Relaxed point defects in MgCdSi2As4 (I-4)

Each is one defect in a periodic cell, named by the atoms that it adds and removes. Nearby atoms may have rearranged, and its site needn't be the most stable one. Unless it was free, the lattice is the bulk crystal's, which may come from another functional.

Ni in place of one Si atom (As24Cd6Mg6NiSi11, charge +2), relaxed in HSE06:
48
Lattice="-8.8696 2.9565 -5.4115 -2.9565 8.8696 5.4115 2.9565 8.8696 -5.4115" pbc="T T T"
Mg -5.909 11.827 -10.809
Cd -5.95 8.88 -8.141
As -4.419 10.588 -6.783
As -7.433 13.075 -6.766
As -7.401 7.19 -6.735
Mg -2.992 8.867 -5.457
Si -5.9 5.983 -5.384
Mg -8.875 8.878 -5.375
Si -5.957 11.824 -5.437
Si -0.013 11.827 -5.393
As -7.133 4.421 -4.113
As -4.63 7.427 -4.052
As 1.198 7.424 -4.127
As -1.268 10.291 -4.117
As -4.732 13.348 -4.085
As -7.091 16.215 -4.092
As -7.138 10.329 -4.048
Ni -5.929 14.772 -2.758
Si -5.908 2.993 -2.706
Cd -8.868 5.908 -2.716
Cd -2.965 5.915 -2.656
Si -5.872 8.885 -2.682
Si -0.04 8.852 -2.695
Cd -8.836 11.815 -2.687
Cd -2.948 11.805 -2.725
Si 0.017 14.77 -2.691
Cd -2.964 17.754 -2.685
As -4.535 15.89 -1.373
As -1.464 1.703 -1.286
As -4.467 4.215 -1.287
As -7.349 7.607 -1.348
As -1.464 7.613 -1.289
As -10.367 10.115 -1.297
As -4.43 10.136 -1.297
As -1.476 13.522 -1.343
As -7.286 13.665 -1.333
Mg -5.898 5.953 0.034
Si -8.818 8.876 -0.016
Si -2.94 8.874 0.046
Mg -5.886 11.819 0.014
Mg -0.021 11.787 0.009
Si -2.972 14.716 0.033
As -1.712 4.445 1.342
As -4.201 7.376 1.384
As -7.617 10.376 1.355
As -1.701 10.378 1.396
As -4.229 13.268 1.38
Si -2.965 11.82 2.753

Ni in place of one Si atom (As24Cd6Mg6NiSi11, charge +1, atomic moments summing to 0.8 μB), relaxed in HSE06:
48
Lattice="-8.8696 2.9565 -5.4115 -2.9565 8.8696 5.4115 2.9565 8.8696 -5.4115" pbc="T T T"
Cd -5.893 8.862 -8.125
Cd -5.918 14.783 -8.111
As -7.402 7.179 -6.761
As -4.39 10.583 -6.757
As -7.426 13.068 -6.754
Mg -2.94 8.843 -5.474
Mg -8.867 2.97 -5.405
Si -5.917 5.933 -5.428
Si -5.953 11.802 -5.434
Si -0.011 11.834 -5.403
Mg -2.973 14.799 -5.353
As -7.155 4.424 -4.095
As -4.645 7.41 -4.109
As 1.264 7.422 -4.077
As -7.168 10.3 -4.078
As -1.257 10.299 -4.108
As -4.773 13.336 -4.079
As -7.095 16.166 -4.088
Si -5.906 2.993 -2.71
Cd -2.969 5.911 -2.707
Si -5.889 8.86 -2.721
Si -0.019 8.855 -2.7
Cd -8.894 11.776 -2.697
Cd -2.964 11.817 -2.736
Ni -5.902 14.771 -2.666
Si 0.005 14.761 -2.694
As -7.401 13.568 -1.409
As -4.431 15.958 -1.403
As -1.447 1.735 -1.304
As -4.465 4.231 -1.296
As -7.348 7.605 -1.339
As -1.474 7.611 -1.322
As -10.385 10.09 -1.286
As -4.447 10.118 -1.335
As -1.479 13.517 -1.339
Mg -5.889 11.855 -0.054
Mg -0.013 5.908 -0.007
Si -8.83 8.854 0.003
Si -2.963 8.861 0.011
Mg -0.013 11.788 0.012
Si -2.933 14.79 0.017
As -1.709 4.45 1.334
As -7.61 10.399 1.322
As -4.209 13.294 1.319
As -4.211 7.375 1.378
As -1.724 10.359 1.356
Cd -5.902 8.929 2.734
Si -2.964 11.836 2.704

Ni in place of one Si atom (As24Cd6Mg6NiSi11, atomic moments summing to 1.5 μB), relaxed in HSE06:
48
Lattice="-8.8696 2.9565 -5.4115 -2.9565 8.8696 5.4115 2.9565 8.8696 -5.4115" pbc="T T T"
Mg -5.912 11.821 -10.793
Cd -5.854 8.791 -8.126
Si -2.954 11.816 -8.115
Cd -5.938 14.798 -8.086
As -7.395 7.152 -6.723
As -4.391 10.547 -6.741
As -7.432 13.058 -6.748
Si -5.931 5.88 -5.373
Mg -2.926 8.812 -5.444
Mg -8.865 8.881 -5.413
Si -5.917 11.816 -5.447
Si 0.001 11.818 -5.407
As -4.754 13.405 -4.16
As -7.079 16.147 -4.167
As -4.669 7.41 -4.091
As -7.157 10.34 -4.082
As -1.261 10.313 -4.091
As -7.19 4.407 -4.032
As 1.276 7.39 -4.044
Cd -3.001 11.873 -2.757
Cd -2.96 5.907 -2.722
Si -5.892 8.887 -2.726
Si -0.011 8.852 -2.708
Cd -8.851 11.84 -2.672
Ni -5.926 14.768 -2.672
Cd -2.967 17.747 -2.666
As -7.35 7.639 -1.356
As -1.488 13.547 -1.351
As -4.435 15.963 -1.361
As -1.445 1.703 -1.306
As -4.443 4.196 -1.325
As -1.473 7.618 -1.328
As -10.378 10.125 -1.326
As -4.45 10.149 -1.335
As -7.391 13.583 -1.319
Mg -5.908 5.925 -0.019
Si -8.857 8.864 -0.03
Si -2.96 8.882 0
Mg -5.933 11.85 -0.017
Mg -0.027 11.804 -0.027
Si -2.949 14.798 0.03
As -1.712 4.462 1.326
As -4.218 7.387 1.333
As -7.621 10.361 1.328
As -1.71 10.369 1.347
As -4.196 13.271 1.328
Si -2.961 5.92 2.696
Si -2.956 11.825 2.72

Ni in place of one Si atom (As24Cd6Mg6NiSi11, charge -1, atomic moments summing to 2.2 μB), relaxed in HSE06:
48
Lattice="-8.8696 2.9565 -5.4115 -2.9565 8.8696 5.4115 2.9565 8.8696 -5.4115" pbc="T T T"
Mg -5.912 11.824 -10.808
Cd -5.888 8.818 -8.151
Si -2.953 11.808 -8.118
Cd -5.938 14.794 -8.065
As -4.389 10.519 -6.762
As -7.405 7.151 -6.724
As -7.41 13.042 -6.707
Si -5.927 5.865 -5.396
Mg -2.918 8.81 -5.436
Si -5.865 11.787 -5.428
Si 0.003 11.819 -5.413
Mg -8.854 14.803 -5.415
Mg -2.993 14.758 -5.39
As -4.685 7.407 -4.094
As 1.265 7.4 -4.058
As -7.155 10.325 -4.084
As -1.24 10.309 -4.085
As -4.704 13.301 -4.097
As -7.127 16.239 -4.125
As -7.193 4.41 -4.03
Cd -2.963 11.842 -2.753
Cd -2.964 5.908 -2.735
Si -5.911 8.868 -2.709
Si 0.01 8.861 -2.7
Cd -8.827 11.877 -2.688
Ni -5.925 14.776 -2.738
Cd -2.997 17.724 -2.655
As -10.369 10.16 -1.37
As -1.452 1.704 -1.327
As -4.449 4.204 -1.324
As -7.373 7.643 -1.314
As -1.471 7.62 -1.334
As -4.452 10.135 -1.332
As -1.468 13.541 -1.341
As -7.367 13.586 -1.323
As -4.461 15.966 -1.348
Mg 0.001 5.918 -0.002
Si -8.907 8.894 -0.021
Si -2.966 8.876 -0.001
Mg -5.937 11.861 -0.026
Si -2.953 14.811 -0.003
As -1.712 4.46 1.332
As -4.226 7.379 1.328
As -7.618 10.369 1.317
As -1.706 10.379 1.321
As -4.189 13.28 1.318
Si -2.967 5.925 2.697
Si -2.953 11.828 2.705

Ni in place of one Si atom (As24Cd6Mg6NiSi11, charge -2, atomic moments summing to 1.6 μB), relaxed in HSE06:
48
Lattice="-8.8696 2.9565 -5.4115 -2.9565 8.8696 5.4115 2.9565 8.8696 -5.4115" pbc="T T T"
Mg -5.919 11.823 -10.789
Cd -5.806 8.777 -8.183
Si -2.955 11.801 -8.11
Cd -5.955 14.8 -8.022
As -7.397 7.162 -6.74
As -4.382 10.511 -6.748
As -7.412 13.028 -6.677
Si -5.961 5.819 -5.411
Mg -2.884 8.805 -5.443
Si -5.842 11.787 -5.404
Mg -3.026 14.731 -5.373
Mg -8.829 14.832 -5.401
Si -5.974 17.744 -5.399
As -4.699 7.39 -4.134
As -7.161 10.308 -4.1
As -1.233 10.322 -4.067
As -4.747 13.329 -4.081
As -7.072 16.175 -4.111
As -7.223 4.411 -3.992
As 1.305 7.385 -4.007
Cd -2.967 5.908 -2.763
Cd -3.004 11.87 -2.794
Si -5.92 8.849 -2.729
Si 0.026 8.864 -2.7
Cd -8.903 11.809 -2.711
Si -0.03 14.786 -2.707
Ni -5.892 14.785 -2.575
As -1.477 7.626 -1.351
As -4.465 10.128 -1.355
As -7.487 13.516 -1.374
As -1.417 1.742 -1.317
As -4.444 4.209 -1.327
As -7.374 7.653 -1.3
As -10.399 10.134 -1.347
As -1.478 13.524 -1.338
As -4.333 16.068 -1.348
Mg -5.978 11.882 -0.077
Si -2.95 2.958 0.004
Mg -0.003 5.915 -0.024
Si -2.98 8.878 -0.02
Si -2.917 14.853 -0.004
As -1.709 4.469 1.339
As -4.23 7.371 1.311
As -7.619 10.38 1.309
As -1.717 10.386 1.294
As -4.19 13.293 1.273
Cd -5.889 8.927 2.736
Si -2.947 11.855 2.68

Ni in place of one Si atom (As24Cd6Mg6NiSi11, charge -3, atomic moments summing to 0.9 μB), relaxed in HSE06:
48
Lattice="-8.8696 2.9565 -5.4115 -2.9565 8.8696 5.4115 2.9565 8.8696 -5.4115" pbc="T T T"
Mg -5.926 11.811 -10.772
Cd -5.785 8.714 -8.229
Si -2.954 11.768 -8.112
Cd -5.963 14.809 -8.005
As -4.38 10.459 -6.772
As -7.384 7.147 -6.714
As -7.4 13.013 -6.671
Mg -8.841 14.855 -5.454
Si -5.946 5.791 -5.38
Mg -2.872 8.805 -5.402
Mg -8.853 8.884 -5.426
Si -5.794 11.774 -5.422
Mg -3.022 14.724 -5.419
Si -6.026 17.758 -5.425
As -7.066 16.148 -4.18
As -4.71 7.397 -4.109
As -7.151 10.34 -4.094
As -4.742 13.349 -4.137
As -7.232 4.4 -3.964
As 1.303 7.367 -3.985
As -1.221 10.337 -4.044
Cd -2.959 5.907 -2.768
Cd -3.029 11.908 -2.832
Si -5.923 8.871 -2.721
Si 0.037 8.864 -2.695
Cd -8.838 11.893 -2.67
Ni -5.9 14.774 -2.656
Si -0.043 14.806 -2.718
Cd -2.991 17.718 -2.618
As -10.399 10.184 -1.395
As -4.458 10.154 -1.352
As -1.504 13.553 -1.355
As -1.425 1.714 -1.325
As -4.431 4.185 -1.34
As -1.477 7.633 -1.343
As -7.385 7.681 -1.301
As -7.412 13.567 -1.309
As -4.426 16.016 -1.304
Si -2.937 2.95 0.004
Si -2.981 8.896 -0.013
Mg -5.993 11.875 -0.029
Si -2.943 14.877 0
As -1.708 4.48 1.337
As -4.248 7.38 1.295
As -7.627 10.339 1.313
As -1.698 10.4 1.292
As -4.175 13.283 1.292
Si -2.937 11.847 2.699

Ni in place of one Si atom (As24Cd6Mg6NiSi11, charge -4), relaxed in HSE06:
48
Lattice="-8.8696 2.9565 -5.4115 -2.9565 8.8696 5.4115 2.9565 8.8696 -5.4115" pbc="T T T"
Mg -5.921 11.828 -10.774
Cd -5.759 8.728 -8.268
Si -2.941 11.771 -8.114
Cd -5.948 14.821 -7.995
As -4.352 10.45 -6.776
As -7.37 7.167 -6.732
As -7.374 13.012 -6.664
Mg -8.818 14.873 -5.475
Si -5.926 5.787 -5.415
Mg -2.845 8.78 -5.431
Mg -8.836 8.901 -5.434
Si -5.745 11.79 -5.399
Mg -3.039 14.733 -5.39
Si -6.051 17.765 -5.415
As -7.043 16.124 -4.171
As -4.71 7.409 -4.125
As -1.194 10.334 -4.066
As -7.138 10.359 -4.087
As -4.753 13.382 -4.078
As -7.218 4.41 -3.965
As 1.304 7.379 -3.996
Cd -3.01 11.899 -2.869
Cd -2.958 5.912 -2.791
Si -5.916 8.876 -2.721
Si 0.056 8.874 -2.696
Ni -5.902 14.803 -2.714
Cd -8.785 11.956 -2.641
Cd -3.03 17.69 -2.581
As -1.474 7.643 -1.353
As -10.389 10.222 -1.412
As -4.448 10.172 -1.358
As -1.492 13.554 -1.374
As -4.492 15.936 -1.35
As -1.42 1.719 -1.341
As -4.43 4.203 -1.331
As -7.379 7.699 -1.287
As -7.317 13.657 -1.344
Si -2.917 2.964 -0.007
Si -2.975 8.911 -0.015
Mg -5.986 11.909 -0.049
Si -2.939 14.898 -0.036
As -1.692 4.495 1.336
As -4.244 7.399 1.299
As -7.615 10.349 1.302
As -1.677 10.412 1.284
As -4.155 13.295 1.282
Si -2.988 5.957 2.693
Si -2.923 11.858 2.69
